Relaxed structures from a DFT study of these cases:
- the reaction C5H4N* + H2O → pyridine + OH* at a full inhibitor layer of pyridine (bound by pyridine → C5H4N* + ½ H2; 4.7 per nm²) on bare W(110)
- H2O adsorbed on a full inhibitor layer of pyridine (bound by pyridine → C5H4N* + ½ H2; 4.7 per nm²) on bare W(110)

They can include metastable forms and reference structures, such as a clean host or a free molecule. Learned potentials proposed many of the starting structures, and made any amorphous part.

A slab (C35H30N7OW84), relaxed in r2SCAN+rVV10 with the first 42 atoms held:
157
Lattice="12.9382 0 0 -5.9863 11.47 0 0 0 27.5" pbc="T T F"
W 3.862 0.273 6
W 11.586 0.819 6
W 6.373 1.365 6
W 1.159 1.912 6
W 8.883 2.458 6
W 3.669 3.004 6
W -1.545 3.55 6
W 6.179 4.096 6
W 0.965 4.643 6
W 8.69 5.189 6
W 3.476 5.735 6
W -1.738 6.281 6
W 5.986 6.827 6
W 0.772 7.374 6
W 8.497 7.92 6
W 3.283 8.466 6
W -1.931 9.012 6
W 5.793 9.558 6
W 0.579 10.104 6
W -4.635 10.651 6
W 3.09 11.197 6
W 0 0 8.235
W 7.724 0.546 8.235
W 2.51 1.092 8.235
W 10.235 1.639 8.235
W 5.021 2.185 8.235
W -0.193 2.731 8.235
W 7.531 3.277 8.235
W 2.317 3.823 8.235
W 10.042 4.37 8.235
W 4.828 4.916 8.235
W -0.386 5.462 8.235
W 7.338 6.008 8.235
W 2.124 6.554 8.235
W -3.09 7.101 8.235
W 4.635 7.647 8.235
W -0.579 8.193 8.235
W 7.145 8.739 8.235
W 1.931 9.285 8.235
W -3.283 9.832 8.235
W 4.441 10.378 8.235
W -0.772 10.924 8.235
W 0.973 4.619 10.449
W 3.275 8.474 10.449
W 5.799 9.556 10.448
W 3.861 0.271 10.481
W 11.579 0.808 10.486
W 6.364 1.361 10.485
W 1.157 1.895 10.479
W 8.869 2.455 10.466
W 3.677 3.018 10.489
W -1.544 3.542 10.48
W 6.202 4.104 10.478
W 8.707 5.193 10.461
W 3.478 5.742 10.491
W -1.741 6.28 10.469
W 5.997 6.829 10.486
W 0.771 7.378 10.469
W 8.498 7.929 10.47
W -1.909 9.01 10.467
W 0.569 10.11 10.47
W -4.617 10.638 10.452
W 3.094 11.182 10.462
W 7.538 3.275 12.646
W 2.253 3.801 12.626
W -0.378 5.443 12.599
W 4.645 7.694 12.638
W -0.585 8.211 12.649
W 7.818 0.528 12.666
W 2.498 1.088 12.688
W 10.234 1.667 12.664
W 5.062 2.177 12.653
W -0.229 2.787 12.693
W 9.968 4.402 12.66
W 4.845 4.901 12.742
W 7.269 6.009 12.705
W 2.138 6.554 12.675
W -3.121 7.13 12.667
W 7.133 8.745 12.697
W 1.88 9.249 12.674
W -3.246 9.853 12.699
W 4.443 10.374 12.695
W -0.803 10.9 12.685
W 6.903 11.468 12.658
C 6.858 1.657 14.248
C -1.323 6.552 14.191
N 5.652 0.84 14.35
N -2.582 5.832 14.332
N 11.446 1.931 14.441
C 3.551 4.469 14.415
N 2.357 5.217 14.429
C -0.476 0.959 14.508
C 6.04 6.056 14.556
N 4.957 6.944 14.577
C 2.377 10.085 14.596
C -3.9 9.332 14.686
N 3.73 10.339 14.734
N 7.704 8.999 14.767
O 2.582 1.256 14.868
H 1.674 1.358 15.225
H 3.056 2.056 15.179
H 10.437 3.498 15.347
H 0.108 7.768 15.276
H 8.323 2.73 15.403
H 0.537 5.54 15.403
C -0.836 7.236 15.365
C 7.387 2.185 15.473
C 11.169 2.723 15.528
C 1.491 5.047 15.496
C 5.138 0.597 15.611
H 4.854 3.249 15.604
C 3.892 3.745 15.591
H 8.881 5.159 15.613
C 9.784 5.747 15.585
H 3.372 7.799 15.599
H -1.711 11.423 15.62
C 4.254 7.179 15.715
H 0.53 9.907 15.659
C 0.076 0.729 15.812
H 7.142 4.707 15.801
C 6.392 5.483 15.798
C 1.594 10.077 15.763
H 6.047 8.58 15.907
C 7.093 8.832 15.943
C -3.2 9.455 15.897
H -2.136 9.633 15.855
C 4.277 10.525 15.941
H -5.222 11.37 15.929
H 5.339 10.704 15.96
C 1.83 4.364 16.628
C -1.436 7.099 16.582
C 6.822 1.936 16.691
C 3.084 3.722 16.702
C -2.616 6.311 16.696
C 5.667 1.11 16.753
C -1.226 2.51 16.762
C -0.303 1.457 16.915
C 4.662 6.688 16.931
C 5.776 5.839 16.979
C 2.158 10.266 17.014
C -3.833 9.313 17.122
C 3.531 10.493 17.105
C 7.75 8.996 17.151
H 1.12 4.324 17.443
H -1.004 7.57 17.459
H 7.286 2.304 17.598
H -1.519 3.147 17.587
H 3.398 3.201 17.6
H -3.119 6.184 17.646
H 5.213 0.846 17.7
H 4.097 6.94 17.82
H 0.11 1.22 17.89
H 6.103 5.408 17.919
H 1.539 10.248 17.905
H -3.271 9.427 18.044
H 7.206 8.86 18.077
H 4.025 10.651 18.056

A slab (C35H30N7OW84), relaxed in r2SCAN+rVV10 with the first 42 atoms held:
157
Lattice="12.9382 0 0 -5.9863 11.47 0 0 0 27.5" pbc="T T F"
W 3.862 0.273 6
W 11.586 0.819 6
W 6.373 1.365 6
W 1.159 1.912 6
W 8.883 2.458 6
W 3.669 3.004 6
W -1.545 3.55 6
W 6.179 4.096 6
W 0.965 4.643 6
W 8.69 5.189 6
W 3.476 5.735 6
W -1.738 6.281 6
W 5.986 6.827 6
W 0.772 7.374 6
W 8.497 7.92 6
W 3.283 8.466 6
W -1.931 9.012 6
W 5.793 9.558 6
W 0.579 10.104 6
W -4.635 10.651 6
W 3.09 11.197 6
W 0 0 8.235
W 7.724 0.546 8.235
W 2.51 1.092 8.235
W 10.235 1.639 8.235
W 5.021 2.185 8.235
W -0.193 2.731 8.235
W 7.531 3.277 8.235
W 2.317 3.823 8.235
W 10.042 4.37 8.235
W 4.828 4.916 8.235
W -0.386 5.462 8.235
W 7.338 6.008 8.235
W 2.124 6.554 8.235
W -3.09 7.101 8.235
W 4.635 7.647 8.235
W -0.579 8.193 8.235
W 7.145 8.739 8.235
W 1.931 9.285 8.235
W -3.283 9.832 8.235
W 4.441 10.378 8.235
W -0.772 10.924 8.235
W 0.973 4.619 10.448
W 3.275 8.474 10.448
W 5.799 9.556 10.448
W 3.861 0.271 10.481
W 11.579 0.809 10.485
W 6.364 1.361 10.484
W 1.158 1.895 10.478
W 8.869 2.455 10.466
W 3.677 3.017 10.488
W -1.544 3.542 10.48
W 6.202 4.104 10.478
W 8.707 5.193 10.46
W 3.478 5.742 10.491
W -1.742 6.28 10.468
W 5.997 6.829 10.486
W 0.771 7.378 10.468
W 8.497 7.929 10.469
W -1.909 9.01 10.466
W 0.57 10.11 10.47
W -4.616 10.638 10.451
W 3.094 11.182 10.462
W 7.539 3.275 12.646
W 2.253 3.801 12.625
W -0.378 5.443 12.599
W 4.646 7.693 12.638
W -0.585 8.211 12.649
W 7.819 0.528 12.668
W 2.497 1.088 12.689
W 10.234 1.667 12.663
W 5.063 2.177 12.653
W -0.229 2.788 12.692
W 9.969 4.402 12.66
W 4.844 4.9 12.743
W 7.269 6.009 12.704
W 2.138 6.553 12.674
W -3.122 7.13 12.666
W 7.133 8.745 12.697
W 1.879 9.249 12.672
W -3.247 9.853 12.699
W 4.445 10.373 12.693
W -0.804 10.9 12.685
W 6.905 11.468 12.658
C 6.858 1.658 14.248
C -1.325 6.555 14.189
N 5.652 0.841 14.349
N -2.58 5.832 14.331
N 11.451 1.931 14.44
C 3.548 4.469 14.414
N 2.356 5.22 14.429
C -0.475 0.955 14.509
C 6.042 6.055 14.553
N 4.958 6.942 14.576
C 2.379 10.093 14.59
C -3.899 9.332 14.687
N 3.734 10.339 14.731
N 7.707 8.994 14.769
O 2.582 1.256 14.868
H 1.673 1.334 15.229
H 3.04 2.066 15.179
H 10.442 3.497 15.347
H 0.105 7.776 15.271
H 8.322 2.731 15.404
H 0.538 5.55 15.403
C -0.838 7.242 15.362
C 7.386 2.187 15.474
C 11.172 2.721 15.528
C 1.49 5.054 15.496
C 5.137 0.599 15.611
H 4.847 3.245 15.605
C 3.887 3.745 15.591
H 8.887 5.154 15.616
C 9.788 5.746 15.586
H 3.372 7.795 15.6
H -1.711 11.424 15.62
C 4.255 7.176 15.715
H 0.53 9.921 15.652
C 0.075 0.723 15.813
H 7.145 4.706 15.797
C 6.394 5.48 15.795
C 1.595 10.086 15.757
H 6.054 8.564 15.911
C 7.099 8.822 15.945
C -3.198 9.458 15.897
H -2.135 9.64 15.854
C 4.281 10.515 15.939
H -5.227 11.361 15.932
H 5.345 10.684 15.961
C 1.828 4.371 16.628
C -1.435 7.105 16.58
C 6.819 1.939 16.691
C 3.079 3.725 16.702
C -2.613 6.313 16.695
C 5.665 1.113 16.752
C -1.225 2.506 16.763
C -0.304 1.452 16.916
C 4.663 6.683 16.93
C 5.779 5.834 16.977
C 2.16 10.267 17.009
C -3.829 9.314 17.123
C 3.533 10.484 17.102
C 7.757 8.989 17.153
H 1.117 4.333 17.444
H -1.004 7.578 17.455
H 7.284 2.308 17.599
H -1.519 3.142 17.588
H 3.392 3.203 17.6
H -3.114 6.184 17.646
H 5.21 0.849 17.7
H 4.1 6.933 17.82
H 0.108 1.214 17.892
H 6.106 5.402 17.916
H 1.539 10.249 17.899
H -3.266 9.431 18.044
H 7.214 8.849 18.079
H 4.028 10.634 18.054

A slab (C30H25N6OW84), relaxed in r2SCAN+rVV10 with the first 42 atoms held:
146
Lattice="12.9382 0 0 -5.9863 11.47 0 0 0 27.5" pbc="T T F"
W 3.862 0.273 6
W 11.586 0.819 6
W 6.373 1.365 6
W 1.159 1.912 6
W 8.883 2.458 6
W 3.669 3.004 6
W -1.545 3.55 6
W 6.179 4.096 6
W 0.965 4.643 6
W 8.69 5.189 6
W 3.476 5.735 6
W -1.738 6.281 6
W 5.986 6.827 6
W 0.772 7.374 6
W 8.497 7.92 6
W 3.283 8.466 6
W -1.931 9.012 6
W 5.793 9.558 6
W 0.579 10.104 6
W -4.635 10.651 6
W 3.09 11.197 6
W 0 0 8.235
W 7.724 0.546 8.235
W 2.51 1.092 8.235
W 10.235 1.639 8.235
W 5.021 2.185 8.235
W -0.193 2.731 8.235
W 7.531 3.277 8.235
W 2.317 3.823 8.235
W 10.042 4.37 8.235
W 4.828 4.916 8.235
W -0.386 5.462 8.235
W 7.338 6.008 8.235
W 2.124 6.554 8.235
W -3.09 7.101 8.235
W 4.635 7.647 8.235
W -0.579 8.193 8.235
W 7.145 8.739 8.235
W 1.931 9.285 8.235
W -3.283 9.832 8.235
W 4.441 10.378 8.235
W -0.772 10.924 8.235
W 8.708 5.179 10.449
W -1.905 9.005 10.446
W 3.864 0.273 10.482
W 11.571 0.82 10.465
W 6.351 1.377 10.463
W 1.153 1.915 10.469
W 8.874 2.45 10.483
W 3.656 3.011 10.51
W -1.55 3.548 10.464
W 6.196 4.108 10.483
W 0.975 4.65 10.463
W 3.484 5.744 10.504
W -1.736 6.276 10.483
W 5.99 6.827 10.484
W 0.767 7.377 10.469
W 8.501 7.914 10.48
W 3.262 8.468 10.454
W 5.809 9.547 10.468
W 0.587 10.113 10.478
W -4.621 10.674 10.497
W 3.103 11.182 10.452
W 0.023 0.012 12.637
W 7.719 0.537 12.636
W 5.047 2.16 12.632
W -0.227 2.688 12.6
W 7.531 3.272 12.643
W 2.243 3.803 12.641
W -0.408 5.442 12.634
W -0.587 8.183 12.641
W -3.237 9.88 12.638
W 4.394 10.352 12.619
W 10.249 1.668 12.679
W 10.003 4.347 12.652
W 7.32 6.025 12.684
W 2.148 6.57 12.668
W -3.13 7.114 12.661
W 4.654 7.692 12.682
W 7.139 8.735 12.66
W 1.932 9.264 12.655
W -0.807 10.884 12.687
W 4.838 4.917 12.761
W 2.466 1.135 12.929
C -1.481 6.855 14.232
C 2.718 10.834 14.242
N 9.778 0.329 14.336
C 6.727 1.606 14.258
N -1.979 5.496 14.28
N 5.575 0.743 14.365
C 3.502 4.508 14.426
N 2.372 5.343 14.442
C -4.338 9.7 14.447
N 7.285 10.164 14.399
C 6.222 6.098 14.556
N 5.086 6.903 14.603
O 2.446 1.107 14.845
H 1.922 1.797 15.269
H 5.41 10.194 15.301
H 8.09 2.826 15.403
H 1.492 9.493 15.419
C 7.199 2.208 15.469
H 10.45 3.863 15.471
C -2.119 4.88 15.524
C 1.548 5.343 15.543
H 0.685 5.987 15.469
C -1.139 7.455 15.494
H -0.745 8.468 15.462
C 6.451 9.979 15.478
C 2.293 10.226 15.475
C 5.044 0.476 15.613
C 10.242 0.695 15.59
H 11.025 1.445 15.569
H 4.641 3.106 15.576
C 3.769 3.745 15.589
H -1.773 11.254 15.614
H 3.549 7.75 15.697
C -3.872 9.217 15.7
H 7.605 4.992 15.766
C 6.712 5.602 15.79
C 4.447 7.149 15.775
H -2.855 8.864 15.753
C 9.777 0.145 16.74
C 6.629 1.941 16.68
C 2.979 3.815 16.708
C 1.829 4.631 16.673
C -1.831 5.497 16.695
C -1.315 6.823 16.688
C 6.909 9.556 16.687
C 2.805 10.592 16.683
C 5.54 1.031 16.751
C -4.669 9.195 16.81
C 6.11 5.922 16.985
C 4.934 6.692 16.971
H 1.155 4.702 17.517
H 6.216 9.467 17.513
H 7.034 2.38 17.584
H 3.228 3.239 17.592
H -1.981 4.959 17.623
H -1.064 7.322 17.617
H 2.43 10.142 17.596
H 10.178 0.487 17.686
H 5.098 0.761 17.702
H -4.278 8.845 17.76
H 6.524 5.57 17.923
H 4.406 6.932 17.886

A slab (C30H25N6OW84), relaxed in r2SCAN+rVV10 with the first 42 atoms held:
146
Lattice="12.9382 0 0 -5.9863 11.47 0 0 0 27.5" pbc="T T F"
W 3.862 0.273 6
W 11.586 0.819 6
W 6.373 1.366 6
W 1.159 1.912 6
W 8.883 2.458 6
W 3.669 3.004 6
W -1.545 3.55 6
W 6.18 4.096 6
W 0.966 4.643 6
W 8.69 5.189 6
W 3.476 5.735 6
W -1.738 6.281 6
W 5.986 6.827 6
W 0.772 7.374 6
W 8.497 7.92 6
W 3.283 8.466 6
W -1.931 9.012 6
W 5.793 9.558 6
W 0.579 10.104 6
W -4.635 10.651 6
W 3.09 11.197 6
W 0 0 8.235
W 7.724 0.546 8.235
W 2.51 1.092 8.235
W 10.235 1.639 8.235
W 5.021 2.185 8.235
W -0.193 2.731 8.235
W 7.531 3.277 8.235
W 2.317 3.823 8.235
W 10.042 4.37 8.235
W 4.828 4.916 8.235
W -0.386 5.462 8.235
W 7.338 6.008 8.235
W 2.124 6.554 8.235
W -3.09 7.1 8.235
W 4.635 7.647 8.235
W -0.579 8.193 8.235
W 7.145 8.739 8.235
W 1.931 9.285 8.235
W -3.283 9.832 8.235
W 4.442 10.378 8.235
W -0.772 10.924 8.235
W 8.71 5.179 10.447
W 3.264 8.467 10.45
W -1.907 9.006 10.449
W 3.865 0.272 10.483
W 11.569 0.822 10.458
W 6.354 1.369 10.476
W 1.153 1.916 10.468
W 8.874 2.447 10.483
W 3.659 3.008 10.512
W -1.547 3.55 10.46
W 6.197 4.105 10.483
W 0.974 4.649 10.464
W 3.485 5.742 10.502
W -1.737 6.278 10.484
W 5.991 6.828 10.484
W 0.767 7.377 10.467
W 8.5 7.917 10.481
W 5.811 9.55 10.468
W 0.588 10.116 10.481
W -4.622 10.674 10.495
W 3.102 11.178 10.45
W 0.019 0.021 12.633
W 5.053 2.15 12.638
W -0.226 2.697 12.599
W 7.532 3.29 12.636
W 2.245 3.804 12.642
W 10.007 4.351 12.647
W -0.408 5.436 12.636
W -0.588 8.183 12.645
W -3.247 9.876 12.638
W 4.407 10.342 12.609
W 7.741 0.547 12.671
W 10.236 1.661 12.654
W 7.32 6.027 12.686
W 2.149 6.571 12.66
W -3.126 7.1 12.656
W 4.658 7.683 12.675
W 7.142 8.737 12.665
W 1.926 9.278 12.659
W -0.814 10.875 12.693
W 4.842 4.916 12.762
W 2.463 1.132 12.922
C -1.45 6.875 14.235
N 9.609 0.311 14.284
C 6.678 1.557 14.272
N -2.024 5.548 14.276
C 2.718 10.654 14.252
N 5.529 0.699 14.391
C 3.499 4.517 14.426
N 2.371 5.353 14.441
C -4.401 9.653 14.427
N 7.272 10.242 14.405
C 6.23 6.1 14.56
N 5.099 6.913 14.606
O 2.44 1.106 14.838
H 1.885 1.771 15.261
H 8.004 2.841 15.392
H 5.449 10.527 15.364
C 10.006 0.813 15.522
H 10.707 1.639 15.458
C 7.127 2.204 15.468
H 10.295 3.952 15.466
C -2.214 4.945 15.52
C 1.547 5.354 15.542
H 0.684 5.996 15.467
C -1.116 7.469 15.503
H -0.697 8.472 15.474
H 1.654 9.26 15.508
C 2.33 10.112 15.527
C 6.451 10.155 15.504
C 4.991 0.452 15.638
H 4.63 3.108 15.571
C 3.763 3.751 15.587
H -1.816 11.217 15.648
H 3.573 7.772 15.703
H -3.024 8.583 15.678
C -3.989 9.064 15.654
H 7.61 4.991 15.767
C 6.72 5.606 15.793
C 4.468 7.168 15.78
C 9.597 0.292 16.702
C 6.549 1.962 16.681
C 2.975 3.823 16.708
C 1.828 4.643 16.673
C -1.902 5.543 16.695
C -1.33 6.846 16.696
C 6.876 9.657 16.696
C 2.745 10.633 16.712
C 5.476 1.035 16.768
C 8.176 9.11 16.782
C 6.127 5.937 16.99
C 4.958 6.715 16.977
H 1.154 4.717 17.518
H 6.197 9.652 17.539
H 9.954 0.735 17.623
H 6.933 2.441 17.574
H 3.222 3.245 17.591
H -2.089 5.012 17.619
H -1.076 7.337 17.628
H 2.408 10.208 17.65
H 5.034 0.778 17.722
H -4.404 8.683 17.712
H 6.544 5.588 17.928
H 4.435 6.964 17.892
